Relaxed structures from a DFT study of these cases:
- solid W(C5Me5)(C4H6)(NO) (C4H6 has SMILES C=CC=C); molecular crystal, 4 formula units per primitive cell, hypothetical packing copied from the Mo analogue
- gaseous W(C5Me5)(C4H6)(NO) (C4H6 has SMILES C=CC=C); 4 formula units per primitive cell, hypothetical packing copied from the Mo analogue

They can include metastable forms, forms that only their symmetry keeps from distorting, and reference structures, such as a clean host or a free molecule. Many lattices were held, and may come from another functional.

The crystal (WC14H21NO), relaxed in rev-vdW-DF2 with the lattice free:
{"group": "P2_1/c", "cell": {"a": 7.949, "b": 13.233, "c": 13.26, "beta": 103.49}, "sites": [["C", "4e", 0.0212, 0.627, 0.0987], ["C", "4e", 0.0906, 0.5314, 0.8484], ["C", "4e", 0.1245, 0.0699, 0.3865], ["C", "4e", 0.1256, 0.5575, 0.7504], ["C", "4e", 0.2458, 0.5337, 0.5224], ["C", "4e", 0.2554, 0.1532, 0.8699], ["C", "4e", 0.2832, 0.5387, 0.4171], ["C", "4e", 0.2854, 0.0447, 0.8478], ["C", "4e", 0.3343, 0.6279, 0.3695], ["C", "4e", 0.3386, 0.0077, 0.7581], ["C", "4e", 0.3577, 0.7316, 0.4159], ["C", "4e", 0.3681, 0.5993, 0.2719], ["C", "4e", 0.3707, 0.0701, 0.6701], ["C", "4e", 0.442, 0.6676, 0.2033], ["H", "4e", 0.0005, 0.0783, 0.6212], ["H", "4e", 0.0026, 0.7059, 0.0742], ["H", "4e", 0.0886, 0.6329, 0.719], ["H", "4e", 0.118, 0.587, 0.0667], ["H", "4e", 0.1679, 0.033, 0.0313], ["H", "4e", 0.1751, 0.6012, 0.5385], ["H", "4e", 0.1843, 0.161, 0.9315], ["H", "4e", 0.1845, 0.1938, 0.8005], ["H", "4e", 0.2392, 0.5252, 0.7291], ["H", "4e", 0.2427, 0.1085, 0.3789], ["H", "4e", 0.2886, 0.7399, 0.4783], ["H", "4e", 0.2966, 0.1411, 0.6609], ["H", "4e", 0.3084, 0.7098, 0.8578], ["H", "4e", 0.3359, 0.0294, 0.5955], ["H", "4e", 0.3677, 0.529, 0.5829], ["H", "4e", 0.381, 0.1916, 0.8969], ["H", "4e", 0.3851, 0.7439, 0.1989], ["H", "4e", 0.4172, 0.1757, 0.2649], ["H", "4e", 0.4214, 0.6377, 0.1239], ["H", "4e", 0.491, 0.5898, 0.8168], ["H", "4e", 0.4963, 0.7473, 0.4483], ["N", "4e", 0.0533, 0.1567, 0.1759], ["O", "4e", 0.1139, 0.2134, 0.1197], ["W", "4e", 0.0724, 0.5713, 0.2655]]}

A free molecule (14 C, 21 H, 1 N, 1 O and 1 W atoms), relaxed in rev-vdW-DF2:
38
pbc="F F F"
H 3.172 1.312 -0.338
H 3.126 0.881 -2.064
H 3.329 -0.384 -0.829
H 0.887 3.402 -1.581
H 1.64 3.041 -0.01
H -0.081 3.462 -0.09
H 1.253 -2.21 -2.671
H 0.526 -2.973 -1.243
H 2.161 -2.285 -1.143
H -2.153 2.562 -0.184
H -3.071 1.08 -0.525
H -2.454 2.065 -1.865
H -2.217 -1.44 -2.479
H -2.861 -1.173 -0.848
H -1.692 -2.477 -1.14
H 0.912 -2.957 1.117
H 1.443 -1.995 2.589
H -1.865 1.362 2.714
H -2.539 0.118 1.541
H -1.449 -2.174 1.385
H -0.365 -0.405 3.728
O 2.298 1.45 2.519
N 1.394 0.807 2.02
C 2.813 0.56 -1.055
C 0.723 2.916 -0.603
C 1.16 -2.137 -1.573
C -2.219 1.693 -0.853
C -1.952 -1.442 -1.407
C 0.706 -2.122 1.791
C -1.702 0.42 2.185
C -0.664 -1.78 2.045
C -0.953 -0.618 2.832
C 1.325 0.401 -0.985
C 0.376 1.469 -0.782
C 0.582 -0.811 -1.189
C -0.943 0.912 -0.875
C -0.823 -0.497 -1.128
W 0.177 -0.035 0.991

A free molecule (14 C, 21 H, 1 N, 1 O and 1 W atoms), relaxed in rev-vdW-DF2:
38
pbc="F F F"
H -3.105 1.23 0.136
H -3.067 0.815 1.866
H -3.157 -0.471 0.647
H -0.815 3.605 1.064
H -1.739 2.961 -0.313
H -0.037 3.408 -0.525
H -1.057 -1.946 2.869
H -0.217 -2.793 1.556
H -1.887 -2.234 1.327
H 2.385 2.574 1.606
H 2.153 2.699 -0.154
H 3.137 1.385 0.517
H 2.325 -0.853 2.768
H 3.055 -0.781 1.148
H 1.971 -2.121 1.578
H 2.494 -1.816 -1.779
H 1.297 -2.596 -0.622
H -2.742 -0.594 -1.718
H -1.687 -0.122 -3.147
H 0.627 -1.41 -3.437
H -1.192 -2.463 -1.118
O 1.169 1.97 -2.913
N 0.758 1.046 -2.238
C -2.71 0.51 0.867
C -0.754 2.954 0.174
C -0.916 -1.971 1.773
C 2.234 1.989 0.681
C 2.139 -1.041 1.696
C 1.453 -1.898 -1.455
C -1.752 -0.627 -2.179
C 0.412 -1.79 -2.435
C -0.932 -1.779 -1.937
C -1.214 0.461 0.845
C -0.342 1.566 0.559
C -0.408 -0.656 1.264
C 1.012 1.128 0.792
C 0.966 -0.238 1.227
W 0.143 -0.102 -0.991

A free molecule (14 C, 21 H, 1 N, 1 O and 1 W atoms), relaxed in rev-vdW-DF2:
38
pbc="F F F"
H -0.135 -0.091 3.342
H 1.385 -1.011 3.265
H -0.136 -1.765 2.75
H 1.911 2.466 2.252
H 0.259 2.054 2.767
H 0.508 3.121 1.374
H 1.879 -3.072 0.412
H 0.598 -3.047 -0.814
H 0.177 -3.069 0.91
H 1.092 3.156 -0.887
H 1.498 2.131 -2.276
H 2.737 2.499 -1.053
H 2.791 -0.878 -2.28
H 1.431 -0.006 -3.025
H 1.242 -1.704 -2.536
H -2.314 -1.033 2.095
H -3.313 0.289 1.301
H -1.707 0.092 -3.127
H -1.08 -1.456 -2.358
H -1.99 -2.187 -0.1
H -3.507 0.245 -1.357
O -1.932 3.146 -0.303
N -1.65 1.963 -0.318
C 0.429 -0.822 2.747
C 0.896 2.23 1.889
C 0.884 -2.657 0.174
C 1.666 2.272 -1.199
C 1.695 -0.743 -2.254
C -2.564 -0.497 1.176
C -1.629 -0.515 -2.222
C -2.51 -1.22 -0.062
C -2.719 -0.51 -1.29
C 0.684 -0.328 1.357
C 0.92 1.038 0.982
C 0.903 -1.159 0.199
C 1.27 1.056 -0.418
C 1.263 -0.299 -0.892
W -0.932 0.312 -0.223
